Relaxed crystal structures

Y2Rh2In (Immm), relaxed in r2SCAN:
{"group": "Immm", "cell": {"a": 4.394, "b": 5.887, "c": 8.218}, "sites": [["Y", "4i", 0, 0, 0.2953], ["Rh", "4g", 0, 0.2739, 0], ["In", "2b", 0, 0.5, 0.5]]}

YPdIn (P-62m), relaxed in r2SCAN:
{"group": "P-62m", "cell": {"a": 7.7, "c": 3.814}, "sites": [["Y", "3f", 0.4078, 0, 0], ["Pd", "1a", 0, 0, 0], ["Pd", "2d", "1/3", "2/3", 0.5], ["In", "3g", 0.7408, 0, 0.5]]}

Y3Rh2In3 (P-62m), relaxed in r2SCAN:
{"group": "P-62m", "cell": {"a": 7.527, "c": 3.714}, "sites": [["Y", "3f", 0.4194, 0, 0], ["Rh", "2d", "1/3", "2/3", 0.5], ["In", "3g", 0.7637, 0, 0.5]]}

Y2CdIn (Fm-3m), relaxed in r2SCAN:
{"group": "Fm-3m", "cell": {"a": 7.488}, "sites": [["Y", "8c", 0.25, 0.25, 0.25], ["Cd", "4a", 0, 0, 0], ["In", "4b", 0.5, 0.5, 0.5]]}
